Relaxed structures from a DFT study of Cu on Sn's site in free-standing monolayer 1T-SnS2

They can include metastable forms and reference structures, such as a clean host or a free molecule. Learned potentials proposed many of the starting structures, and made any amorphous part.

A slab (CuS72Sn35, charge +1, net moment 2 μB), relaxed in HSE06:
108
Lattice="21.9573 0 0 -10.9787 19.0156 0 0 0 19" pbc="T T F"
S 1.01 1.216 7.823
S 20.949 1.215 7.822
S 9.132 1.039 8.09
S 12.826 1.039 8.09
S 3.589 4.182 8.087
S 7.293 4.2 8.067
S 10.979 4.213 8.067
S 14.665 4.2 8.068
S 18.369 4.181 8.088
S 0 4.433 8.077
S -1.831 7.442 8.124
S 1.831 7.443 8.124
S 5.473 7.387 8.089
S 9.143 7.393 8.077
S 12.814 7.393 8.077
S 16.485 7.386 8.09
S -3.666 10.579 8.119
S 0 10.576 8.132
S 3.666 10.58 8.119
S 7.321 10.574 8.116
S 10.979 10.584 8.12
S 14.637 10.574 8.116
S -5.501 13.74 8.136
S -1.834 13.737 8.131
S 1.834 13.737 8.131
S 5.501 13.74 8.136
S 0 16.891 8.12
S 5.389 0.975 8.185
S 16.568 0.975 8.186
S 9.154 13.767 8.166
S 12.803 13.767 8.166
S -3.677 16.896 8.157
S 3.677 16.896 8.157
S -7.309 16.958 8.215
S 7.309 16.958 8.216
S 10.979 16.986 8.275
Sn -1.72 3.247 9.548
Sn 1.72 3.249 9.547
Sn 5.459 3.159 9.513
Sn 9.143 3.168 9.519
Sn 12.815 3.167 9.52
Sn 16.499 3.158 9.513
Sn 7.313 6.33 9.518
Sn 10.979 6.333 9.514
Sn 14.645 6.33 9.518
Sn -3.648 6.351 9.547
Sn 3.648 6.352 9.546
Sn 9.151 9.502 9.55
Sn 12.806 9.502 9.55
Sn 0 19.009 9.547
Sn 0 6.429 9.605
Sn -1.842 9.534 9.582
Sn 1.842 9.534 9.582
Sn 5.495 9.508 9.561
Sn 16.462 9.508 9.561
Sn -3.663 12.67 9.581
Sn 0 12.678 9.579
Sn 3.663 12.67 9.581
Sn 7.332 12.675 9.592
Sn 10.979 12.685 9.607
Sn 14.625 12.675 9.592
Sn -5.475 15.798 9.614
Sn -1.823 15.835 9.586
Sn 1.823 15.835 9.586
Sn 5.475 15.798 9.615
Sn 9.173 15.869 9.641
Sn 12.784 15.869 9.64
Sn -3.625 19.006 9.583
Sn 3.624 19.006 9.583
Cu 10.979 18.961 9.667
Sn -7.162 18.871 9.864
Sn 7.162 18.871 9.866
S 0.001 2.069 10.939
S 3.557 2.104 10.933
S 18.4 2.105 10.935
S 7.295 2.113 10.983
S 10.978 2.113 10.972
S 14.662 2.112 10.983
S -1.832 5.301 11.026
S 1.832 5.302 11.026
S 5.471 5.255 10.967
S 9.141 5.268 10.964
S 12.816 5.268 10.964
S 16.487 5.255 10.967
S -3.671 8.45 11.016
S 7.319 8.426 10.99
S 10.979 8.426 10.987
S 14.638 8.426 10.99
S 3.671 8.45 11.016
S -5.496 11.616 11.026
S -1.833 11.628 11.036
S 1.833 11.628 11.037
S 5.496 11.616 11.026
S 9.149 11.601 11.033
S 12.809 11.601 11.033
S -3.645 14.77 11.049
S 0 14.787 11.038
S 3.644 14.77 11.049
S -1.808 17.962 11.026
S 1.808 17.962 11.026
S -9.204 18.057 10.977
S 9.203 18.056 10.978
S 0 8.493 11.051
S -7.318 14.797 11.061
S 7.318 14.797 11.062
S 10.979 14.78 11.098
S -5.362 17.893 11.177
S 5.361 17.893 11.178

A slab (CuS72Sn35, charge +1), relaxed in HSE06:
108
Lattice="21.9573 0 0 -10.9787 19.0156 0 0 0 19" pbc="T T F"
S 9.844 15.234 7.522
S 9.348 13.295 7.881
S 7.334 10.5 8.198
S 5.504 13.782 8.198
S 5.415 1.048 8.327
S 9.118 1.055 8.338
S 7.28 4.194 8.344
S 5.465 7.35 8.312
S 9.156 7.336 8.308
S 11.073 10.426 8.271
S 0.001 10.573 8.345
S 3.662 10.567 8.275
S -1.829 13.743 8.337
S 12.922 13.731 8.308
S 1.825 13.764 8.284
S -7.386 16.854 8.328
S -3.682 16.907 8.321
S -0.024 16.927 8.323
S 3.608 16.971 8.283
S 7.196 17.107 8.263
S 12.803 1.08 8.364
S 16.458 1.156 8.372
S 3.565 4.167 8.427
S 10.977 4.208 8.364
S 14.655 4.231 8.417
S 12.844 7.339 8.376
S -1.819 7.4 8.421
S 1.814 7.396 8.376
S 16.497 7.361 8.42
S 14.678 10.512 8.361
S -3.646 10.562 8.379
S -5.471 13.723 8.361
S 1.586 0.999 8.502
S 20.315 1.037 8.528
S 18.364 4.191 8.497
S -0.012 4.26 8.48
Sn 7.282 12.617 9.581
Sn 3.577 0.011 9.749
Sn 5.483 9.484 9.709
Sn 9.167 9.454 9.702
Sn 11.069 12.572 9.652
Sn 3.66 12.692 9.687
Sn 5.44 15.914 9.657
Sn 9.037 16.046 9.696
Sn 7.277 0.004 9.775
Sn 10.958 0.011 9.795
Sn 14.631 0.035 9.813
Cu -0.015 0.118 9.844
Sn 18.278 0.12 9.779
Sn 5.437 3.16 9.815
Sn 9.122 3.16 9.794
Sn 12.8 3.171 9.84
Sn 3.638 6.335 9.818
Sn 7.301 6.313 9.771
Sn 10.977 6.308 9.81
Sn 12.838 9.436 9.808
Sn -5.455 9.481 9.839
Sn -1.811 9.517 9.835
Sn 1.84 9.521 9.782
Sn -7.261 12.606 9.792
Sn -3.628 12.672 9.814
Sn 0.015 12.688 9.771
Sn -5.456 15.842 9.781
Sn -1.826 15.855 9.781
Sn 1.817 15.87 9.752
Sn 16.474 3.206 9.897
Sn -3.631 6.344 9.894
Sn 14.649 6.319 9.869
Sn 0.007 6.365 9.897
Sn -8.981 15.718 9.896
Sn -1.76 3.199 10.028
Sn 1.748 3.181 9.996
S 9.143 11.647 11.045
S 7.409 14.783 10.988
S 10.911 14.794 10.964
S -9.405 17.961 10.988
S 9.364 18.058 11.023
S 5.534 11.663 11.112
S 3.713 14.802 11.145
S 7.28 2.091 11.237
S 5.485 5.286 11.25
S 9.122 5.274 11.242
S 10.956 8.445 11.233
S 3.696 8.501 11.22
S 7.322 8.474 11.169
S 12.8 11.618 11.213
S 1.877 11.662 11.197
S -3.649 14.801 11.246
S 0.023 14.803 11.219
S -5.574 17.94 11.206
S 5.52 17.948 11.218
S -1.867 17.957 11.229
S 1.828 17.953 11.233
S 3.646 2.053 11.291
S 10.946 2.102 11.258
S 14.622 2.104 11.301
S 12.786 5.273 11.297
S 16.466 5.298 11.347
S 1.866 5.366 11.348
S -3.647 8.488 11.313
S 0.032 8.513 11.291
S 14.643 8.453 11.297
S -5.472 11.621 11.276
S -1.799 11.65 11.261
S -7.259 14.75 11.32
S 18.283 2.093 11.356
S -1.836 5.371 11.39
S 0.002 2.249 11.478

A slab (CuS72Sn35, charge +1), relaxed in HSE06:
108
Lattice="21.9573 0 0 -10.9787 19.0156 0 0 0 19" pbc="T T F"
S 21.575 0.442 7.542
S 19.812 1.308 7.862
S 0.095 4.312 8.229
S 18.254 4.316 8.226
S 12.801 1.069 8.318
S 16.455 1.057 8.281
S 7.305 4.204 8.347
S 10.975 4.235 8.333
S 14.63 4.249 8.302
S -1.835 7.439 8.285
S 1.868 7.411 8.318
S 5.502 7.387 8.317
S 9.16 7.405 8.331
S 12.814 7.42 8.338
S 16.46 7.438 8.321
S -3.654 10.585 8.348
S 0.019 10.577 8.325
S 3.683 10.571 8.317
S 7.35 10.584 8.325
S 1.845 13.739 8.324
S 5.515 13.732 8.303
S 0.008 16.909 8.349
S 3.665 16.91 8.302
S 7.334 16.89 8.26
S 9.138 1.055 8.363
S 3.623 4.155 8.358
S 11.004 10.6 8.363
S 14.65 10.593 8.37
S -5.467 13.741 8.397
S -1.816 13.745 8.363
S 9.209 13.786 8.355
S 12.853 13.766 8.408
S -3.638 16.908 8.425
S 11.146 16.916 8.369
S 5.421 0.986 8.471
S -7.226 16.944 8.477
Sn -1.8 3.206 9.562
Cu -10.791 18.8 9.605
Sn 16.48 3.185 9.712
Sn -3.666 6.356 9.739
Sn -0.018 6.406 9.712
Sn 5.504 15.849 9.734
Sn 7.286 18.961 9.742
Sn 11.013 0.006 9.796
Sn 14.641 0.011 9.754
Sn 5.507 3.159 9.819
Sn 9.171 3.18 9.797
Sn 12.825 3.184 9.772
Sn 7.338 6.348 9.774
Sn 3.688 6.387 9.781
Sn 10.992 6.353 9.782
Sn 14.646 6.352 9.774
Sn -5.481 9.513 9.806
Sn -1.819 9.53 9.773
Sn 1.852 9.537 9.773
Sn 5.516 9.536 9.769
Sn 9.169 9.527 9.786
Sn 12.819 9.521 9.81
Sn -3.626 12.668 9.824
Sn 0.029 12.685 9.786
Sn 3.685 12.691 9.766
Sn 7.344 12.705 9.777
Sn 10.999 12.707 9.838
Sn -1.78 15.841 9.832
Sn 1.859 15.853 9.774
Sn 9.16 15.896 9.802
Sn 1.81 3.374 9.885
Sn -7.296 12.668 9.853
Sn -9.092 15.838 9.905
Sn -5.421 15.795 9.88
Sn -3.583 19.008 9.869
Sn -7.113 18.869 10.127
S 0.081 1.843 10.71
S 9.188 18.059 11.031
S 18.382 2.124 11.068
S -1.779 5.223 11.124
S 3.605 2.117 11.23
S 11.001 2.124 11.237
S 14.675 2.128 11.197
S 5.475 5.288 11.228
S 9.148 5.291 11.234
S 12.82 5.29 11.227
S 16.494 5.277 11.196
S -3.627 8.433 11.224
S 14.65 8.45 11.249
S 0.014 8.456 11.21
S 3.679 8.471 11.228
S 7.322 8.458 11.221
S 10.981 8.457 11.244
S 1.86 11.628 11.229
S 5.51 11.636 11.22
S 9.151 11.637 11.245
S 3.69 14.8 11.211
S 7.321 14.816 11.214
S 1.863 17.969 11.229
S 5.486 17.962 11.198
S -9.199 18.066 11.155
S 7.333 2.12 11.276
S 1.813 5.369 11.282
S -5.456 11.611 11.28
S -1.79 11.614 11.251
S 12.82 11.627 11.285
S -7.272 14.787 11.336
S -3.597 14.765 11.305
S 0.05 14.788 11.253
S 10.973 14.822 11.292
S -1.762 17.962 11.29
S -5.327 17.895 11.458

A slab (CuS72Sn35, net moment 1 μB), relaxed in HSE06:
108
Lattice="21.9573 0 0 -10.9787 19.0156 0 0 0 19" pbc="T T F"
S 10.979 4.214 8.043
S 9.141 7.379 8.037
S 12.816 7.379 8.037
S 10.979 10.545 8.014
S 7.308 10.553 8.034
S 14.649 10.553 8.033
S -5.487 13.736 8.039
S 5.487 13.736 8.04
S 9.145 13.715 7.986
S 12.813 13.716 7.986
S -7.318 16.922 8.015
S 7.318 16.921 8.015
S 10.981 16.926 7.981
S 5.441 1.061 8.056
S 9.135 1.05 8.052
S 12.823 1.05 8.053
S 16.515 1.061 8.056
S 0.001 4.24 8.123
S 3.61 4.193 8.102
S 7.297 4.215 8.057
S 14.659 4.215 8.058
S 18.346 4.193 8.101
S -1.821 7.395 8.096
S 1.821 7.395 8.097
S 5.468 7.38 8.065
S 16.489 7.379 8.065
S -3.653 10.565 8.067
S 0 10.567 8.082
S 3.653 10.565 8.068
S -1.829 13.739 8.066
S 1.829 13.739 8.067
S -3.666 16.909 8.053
S 0 16.904 8.063
S 3.667 16.91 8.055
S 1.645 0.995 8.196
S 20.311 0.995 8.19
Sn 10.979 12.673 9.442
Sn 9.189 15.86 9.398
Sn 12.769 15.859 9.399
Cu -0.001 0.002 9.494
Sn 3.609 0 9.499
Sn 7.294 -0.001 9.501
Sn 10.979 -0.001 9.503
Sn 14.664 0 9.503
Sn 18.349 0.001 9.497
Sn 5.465 3.163 9.522
Sn 9.141 3.164 9.493
Sn 12.816 3.164 9.494
Sn 16.491 3.164 9.522
Sn -3.648 6.333 9.536
Sn 3.648 6.333 9.537
Sn 7.312 6.331 9.499
Sn 10.979 6.331 9.485
Sn 14.645 6.331 9.499
Sn -5.49 9.508 9.504
Sn -1.831 9.514 9.534
Sn 1.831 9.514 9.535
Sn 5.489 9.508 9.505
Sn 9.148 9.501 9.474
Sn 12.81 9.501 9.474
Sn -3.667 12.684 9.508
Sn 0 12.684 9.523
Sn 3.667 12.684 9.51
Sn 7.331 12.683 9.47
Sn 14.627 12.683 9.469
Sn -5.513 15.852 9.482
Sn -1.837 15.851 9.513
Sn 1.838 15.851 9.514
Sn 5.514 15.852 9.484
Sn -1.79 3.157 9.6
Sn 1.79 3.158 9.604
Sn 0 6.343 9.564
S -9.336 18.025 10.8
S 9.335 18.025 10.799
S 10.978 2.11 10.944
S 9.149 5.275 10.942
S 12.808 5.276 10.942
S 7.326 8.45 10.941
S 10.979 8.448 10.926
S 14.631 8.45 10.941
S -5.511 11.636 10.942
S 5.511 11.636 10.943
S 9.158 11.621 10.911
S 12.8 11.621 10.91
S -7.37 14.824 10.902
S -3.682 14.801 10.949
S 7.371 14.824 10.902
S 10.979 14.778 10.879
S -5.539 17.955 10.945
S 5.541 17.956 10.946
S -0.001 2.093 11.018
S 3.66 2.092 10.986
S 7.311 2.104 10.951
S 14.646 2.105 10.952
S 18.299 2.092 10.984
S -1.834 5.298 11.017
S 1.834 5.299 11.019
S 5.491 5.278 10.967
S 16.466 5.279 10.967
S -3.671 8.462 10.974
S 0 8.47 10.994
S 3.671 8.462 10.975
S -1.838 11.636 10.971
S 1.838 11.636 10.972
S 0 14.801 10.965
S 3.682 14.801 10.95
S -1.845 17.965 10.953
S 1.844 17.965 10.954

A slab (CuS72Sn35, charge -1, net moment 2 μB), relaxed in r2SCAN+rVV10:
108
Lattice="21.931 0 0 -10.9655 18.9928 0 0 0 19" pbc="T T F"
S 5.467 1.047 8.033
S 9.135 1.047 8.04
S 12.796 1.047 8.039
S 16.465 1.047 8.031
S 0 4.231 8.006
S 3.643 4.208 8.025
S 7.306 4.218 8.03
S 10.965 4.219 8.031
S 14.625 4.218 8.029
S 18.289 4.209 8.026
S -1.826 7.395 8.035
S 1.826 7.395 8.034
S 5.477 7.389 8.035
S 9.137 7.39 8.034
S 12.795 7.39 8.035
S 16.454 7.389 8.037
S 7.308 10.56 8.044
S 10.966 10.559 8.041
S 14.624 10.56 8.046
S 5.477 13.716 8.049
S 9.142 13.735 8.042
S 12.79 13.735 8.043
S -7.3 16.874 8.022
S -3.65 16.876 8.05
S 3.65 16.875 8.047
S 7.301 16.875 8.02
S 1.745 1.004 8.072
S 20.187 1.004 8.073
S -3.652 10.557 8.056
S 0 10.558 8.059
S 3.652 10.557 8.054
S -5.477 13.716 8.052
S -1.825 13.716 8.067
S 1.824 13.716 8.066
S 0 16.875 8.059
S 10.966 16.977 8.081
Cu 0 0.001 9.489
Sn 3.581 0 9.49
Sn 7.284 0 9.503
Sn 10.966 0 9.51
Sn 14.647 0 9.5
Sn 18.35 0.001 9.489
Sn -1.791 3.102 9.482
Sn 1.791 3.102 9.481
Sn 5.459 3.152 9.489
Sn 9.131 3.162 9.494
Sn 12.801 3.162 9.492
Sn 16.472 3.152 9.488
Sn -3.642 6.308 9.493
Sn 0 6.304 9.489
Sn 3.642 6.308 9.492
Sn 7.303 6.326 9.493
Sn 10.966 6.331 9.495
Sn 14.628 6.327 9.494
Sn -5.483 9.497 9.511
Sn -1.827 9.488 9.517
Sn 1.827 9.488 9.516
Sn 5.483 9.497 9.508
Sn 9.138 9.505 9.501
Sn 12.793 9.505 9.502
Sn -7.323 12.685 9.51
Sn -3.662 12.667 9.528
Sn 0 12.662 9.535
Sn 3.662 12.667 9.525
Sn 7.324 12.685 9.508
Sn 10.966 12.69 9.505
Sn -5.507 15.842 9.509
Sn -1.835 15.831 9.528
Sn 1.835 15.831 9.527
Sn 5.507 15.842 9.506
Sn -9.175 15.891 9.498
Sn 9.175 15.892 9.496
S 0 2.015 10.895
S -1.821 5.252 10.948
S 1.822 5.252 10.947
S -9.223 17.99 10.904
S 9.223 17.989 10.903
S 3.659 2.116 10.963
S 7.308 2.116 10.96
S 10.966 2.117 10.962
S 14.624 2.115 10.957
S 18.272 2.116 10.963
S 5.483 5.272 10.955
S 9.138 5.276 10.958
S 12.794 5.275 10.958
S 16.448 5.272 10.956
S -3.657 8.428 10.97
S 0.001 8.426 10.97
S 3.658 8.428 10.968
S 7.313 8.437 10.964
S 10.965 8.439 10.964
S 14.618 8.436 10.966
S -5.493 11.607 10.979
S -1.831 11.601 10.99
S 1.832 11.601 10.989
S 5.493 11.607 10.976
S 9.141 11.606 10.969
S 12.789 11.606 10.97
S -7.329 14.79 10.967
S -3.666 14.779 10.985
S 0.001 14.777 10.994
S 3.667 14.779 10.982
S 7.328 14.79 10.965
S 10.965 14.768 10.976
S -5.507 17.948 10.962
S -1.835 17.949 10.977
S 1.836 17.948 10.975
S 5.507 17.948 10.959

A slab (CuS72Sn35, charge -1), relaxed in r2SCAN+rVV10:
108
Lattice="21.931 0 0 -10.9655 18.9928 0 0 0 19" pbc="T T F"
S 1.985 1.145 7.73
S 5.577 1.069 7.897
S -0.048 4.211 7.936
S 3.715 4.294 7.896
S -7.342 16.846 7.937
S 9.188 1.058 8.002
S 7.362 4.25 7.974
S 11.003 4.227 8.035
S -1.84 7.373 8.015
S 1.826 7.397 7.979
S 5.511 7.427 8.001
S 9.163 7.415 8.035
S 12.81 7.395 8.046
S 16.459 7.37 8.043
S -3.663 10.546 8.032
S -0.011 10.549 8.023
S 3.653 10.56 8.037
S 14.613 10.569 8.044
S -5.5 13.712 8.016
S -1.836 13.708 8.024
S -3.646 16.875 7.98
S 0.006 16.875 8.038
S 12.837 1.044 8.069
S 14.653 4.198 8.072
S 18.29 4.155 8.062
S 7.323 10.595 8.07
S 10.963 10.591 8.073
S 1.822 13.713 8.057
S 5.472 13.73 8.108
S 12.744 13.761 8.063
S 3.661 16.866 8.107
S 20.232 0.874 8.244
S 16.533 1.004 8.167
S 9.137 13.815 8.168
S 7.286 16.868 8.204
S 10.874 17.083 8.245
Sn 3.598 0.061 9.247
Sn 1.852 3.084 9.246
Sn 7.297 0.016 9.428
Sn 5.494 3.171 9.375
Sn 0.017 6.285 9.432
Sn 3.663 6.311 9.427
Sn -5.513 15.865 9.433
Cu 0 0 9.501
Sn 10.966 0 9.5
Sn -1.781 3.085 9.5
Sn 9.151 3.169 9.468
Sn 12.813 3.16 9.523
Sn -3.632 6.291 9.5
Sn 7.321 6.34 9.468
Sn 10.979 6.338 9.501
Sn 14.637 6.322 9.511
Sn -5.482 9.496 9.5
Sn -1.827 9.478 9.489
Sn 1.823 9.477 9.477
Sn 5.483 9.496 9.499
Sn 9.144 9.515 9.523
Sn 12.794 9.514 9.511
Sn -7.332 12.701 9.501
Sn -3.67 12.67 9.49
Sn -0.012 12.654 9.499
Sn 3.646 12.652 9.532
Sn -1.846 15.832 9.477
Sn 1.815 15.824 9.531
Sn -9.183 15.907 9.501
Sn 16.48 3.128 9.567
Sn 7.304 12.682 9.572
Sn 10.949 12.707 9.568
Sn 5.473 15.821 9.625
Sn 3.67 18.976 9.572
Sn 9.114 15.908 9.754
Sn 7.369 18.931 9.752
S 0.094 1.909 10.756
S 3.68 2.124 10.796
S 1.831 5.178 10.832
S -5.566 17.988 10.833
S -9.265 18.119 10.757
S 7.305 2.127 10.892
S -1.777 5.232 10.938
S 5.495 5.263 10.892
S 9.144 5.279 10.943
S 0.004 8.401 10.927
S 3.644 8.398 10.93
S -7.323 14.837 10.939
S -3.687 14.795 10.928
S -1.87 17.949 10.93
S 10.96 2.117 10.962
S 14.613 2.117 11.02
S 12.802 5.284 10.976
S 16.467 5.281 10.984
S -3.646 8.423 10.957
S 7.314 8.433 10.962
S 10.978 8.444 10.977
S 14.63 8.446 10.968
S -5.493 11.622 10.958
S -1.843 11.597 10.954
S 1.804 11.578 10.965
S 5.455 11.565 10.998
S 9.14 11.596 11.021
S 12.807 11.62 10.986
S 3.605 14.743 11.025
S -0.036 14.765 10.965
S 1.779 17.934 10.998
S 18.308 2.146 11.064
S 7.252 14.698 11.103
S 11.014 14.782 11.065
S 5.39 17.923 11.102
S 8.981 17.847 11.27

A slab (CuS72Sn35, charge -1, net moment 2 μB), relaxed in HSE06:
108
Lattice="21.9573 0 0 -10.9787 19.0156 0 0 0 19" pbc="T T F"
S 9.143 1.055 8.048
S 12.816 1.055 8.05
S 0 4.23 8.047
S -3.659 10.561 8.038
S 0 10.56 8.035
S 3.659 10.562 8.039
S 7.319 10.57 8.045
S 10.978 10.571 8.047
S 14.638 10.57 8.045
S -5.491 13.736 8.036
S -1.831 13.734 8.029
S 1.831 13.734 8.029
S 5.491 13.737 8.038
S 9.154 13.756 8.05
S 12.802 13.755 8.05
S -7.317 16.904 8.034
S -3.663 16.905 8.037
S 0 16.905 8.035
S 3.664 16.906 8.039
S 7.317 16.904 8.037
S 1.753 1.015 8.104
S 20.203 1.014 8.105
S 5.468 1.054 8.057
S 16.489 1.054 8.061
S 3.644 4.209 8.064
S 7.31 4.22 8.057
S 10.979 4.222 8.053
S 14.647 4.22 8.059
S 18.311 4.209 8.064
S -1.828 7.389 8.05
S 1.827 7.389 8.05
S 5.482 7.388 8.052
S 9.146 7.393 8.05
S 12.811 7.393 8.05
S 16.475 7.388 8.052
S 10.979 16.992 8.1
Cu 0 0 9.502
Sn 3.588 0 9.502
Sn 7.293 0 9.494
Sn 10.979 0 9.491
Sn 14.664 0 9.498
Sn 18.37 0 9.506
Sn -1.793 3.106 9.508
Sn 1.793 3.106 9.511
Sn 5.466 3.156 9.509
Sn 9.142 3.165 9.499
Sn 12.816 3.165 9.5
Sn 16.492 3.155 9.513
Sn -3.647 6.316 9.504
Sn 0 6.311 9.505
Sn 3.646 6.316 9.504
Sn 7.312 6.334 9.5
Sn 10.979 6.338 9.498
Sn 14.645 6.334 9.5
Sn -5.489 9.508 9.492
Sn -1.829 9.499 9.489
Sn 1.829 9.5 9.49
Sn 5.489 9.508 9.492
Sn 9.149 9.516 9.493
Sn 12.808 9.516 9.492
Sn -7.332 12.699 9.49
Sn -3.666 12.681 9.48
Sn 0 12.677 9.476
Sn 3.666 12.682 9.482
Sn 7.332 12.699 9.491
Sn 10.978 12.704 9.495
Sn -1.837 15.85 9.48
Sn 1.837 15.85 9.48
Sn -9.185 15.909 9.5
Sn -5.512 15.86 9.486
Sn 5.513 15.86 9.49
Sn 9.184 15.909 9.501
S -0.001 2.023 10.91
S 10.978 2.109 10.945
S 9.149 5.282 10.948
S 12.807 5.282 10.948
S -3.658 8.451 10.941
S 0 8.451 10.94
S 3.658 8.45 10.942
S 7.319 8.454 10.943
S 10.978 8.453 10.943
S 14.638 8.454 10.943
S -5.491 11.627 10.933
S -1.83 11.624 10.928
S 1.829 11.624 10.929
S 5.491 11.626 10.935
S 9.149 11.622 10.941
S 12.809 11.622 10.941
S -7.329 14.803 10.937
S -3.662 14.792 10.928
S 0 14.79 10.924
S 3.661 14.792 10.929
S 7.329 14.802 10.939
S -9.225 18.002 10.904
S -5.506 17.96 10.939
S -1.834 17.957 10.934
S 1.832 17.956 10.936
S 5.506 17.96 10.943
S 9.225 18.001 10.906
S 3.666 2.113 10.969
S 7.32 2.109 10.95
S 14.636 2.111 10.953
S 18.293 2.115 10.971
S -1.825 5.265 10.951
S 1.825 5.265 10.952
S 5.491 5.282 10.954
S 16.466 5.284 10.955
S 10.979 14.781 10.96

A slab (CuS72Sn35, charge -1), relaxed in HSE06:
108
Lattice="21.9573 0 0 -10.9787 19.0156 0 0 0 19" pbc="T T F"
S 2.017 1.165 7.704
S 5.596 1.075 7.89
S -0.051 4.212 7.94
S 3.729 4.309 7.89
S -7.357 16.866 7.94
S 9.207 1.06 8.009
S 11.022 4.233 8.047
S 7.378 4.26 7.976
S -1.845 7.38 8.027
S 1.827 7.408 7.984
S 5.522 7.444 8.009
S 9.177 7.429 8.047
S -3.67 10.558 8.047
S -0.014 10.562 8.038
S -5.511 13.728 8.027
S -1.839 13.723 8.038
S -3.65 16.894 7.985
S 12.857 1.043 8.092
S 14.674 4.2 8.093
S 18.31 4.155 8.082
S 12.827 7.406 8.063
S 16.479 7.377 8.06
S 3.656 10.575 8.055
S 7.332 10.613 8.092
S 10.974 10.609 8.094
S 14.628 10.583 8.06
S 1.823 13.73 8.079
S 5.475 13.746 8.138
S 12.753 13.78 8.082
S 0.008 16.894 8.055
S 3.663 16.885 8.138
S 16.552 0.998 8.203
S 9.14 13.835 8.203
S 7.289 16.885 8.242
S 20.242 0.866 8.27
S 10.871 17.098 8.271
Sn 3.609 0.068 9.219
Sn 1.863 3.091 9.22
Sn 7.308 0.018 9.412
Sn 5.505 3.179 9.354
Sn 0.018 6.29 9.422
Sn 3.67 6.32 9.412
Sn -5.522 15.887 9.422
Cu 0.001 0.001 9.497
Sn 10.979 0 9.5
Sn -1.781 3.085 9.5
Sn 9.165 3.175 9.459
Sn 12.829 3.164 9.526
Sn -3.635 6.297 9.5
Sn 10.993 6.347 9.498
Sn 14.656 6.329 9.512
Sn 7.332 6.35 9.459
Sn -5.489 9.508 9.5
Sn -1.831 9.488 9.488
Sn 1.824 9.487 9.474
Sn 5.489 9.508 9.5
Sn 9.155 9.529 9.526
Sn 12.809 9.528 9.513
Sn -7.343 12.719 9.5
Sn -3.677 12.687 9.488
Sn -0.015 12.669 9.502
Sn 3.647 12.666 9.541
Sn 1.813 15.841 9.541
Sn -9.198 15.931 9.5
Sn -1.851 15.852 9.474
Sn 16.501 3.129 9.577
Sn 7.308 12.695 9.588
Sn 10.96 12.726 9.578
Sn 5.473 15.838 9.645
Sn 3.67 18.998 9.588
Sn 9.115 15.924 9.781
Sn 7.37 18.948 9.78
S 0.108 1.917 10.729
S -9.265 18.151 10.728
S 3.69 2.131 10.757
S 1.838 5.18 10.797
S -5.574 18.018 10.797
S 7.315 2.132 10.862
S 10.971 2.122 10.945
S -1.775 5.236 10.918
S 5.503 5.269 10.862
S 9.156 5.286 10.92
S -3.65 8.433 10.94
S 0.005 8.407 10.906
S 3.647 8.403 10.908
S 7.323 8.44 10.945
S -5.5 11.639 10.94
S -1.848 11.61 10.938
S -3.696 14.816 10.906
S -7.332 14.861 10.918
S -1.878 17.972 10.908
S 14.628 2.122 11.015
S 12.818 5.293 10.962
S 16.489 5.288 10.973
S 10.992 8.454 10.962
S 14.649 8.458 10.953
S 1.801 11.587 10.953
S 5.457 11.572 10.992
S 9.151 11.608 11.016
S 12.824 11.636 10.973
S -0.044 14.783 10.953
S 3.6 14.756 11.023
S 1.772 17.955 10.991
S 18.335 2.15 11.059
S 7.249 14.707 11.11
S 11.029 14.804 11.06
S 5.383 17.94 11.109
S 8.961 17.851 11.296
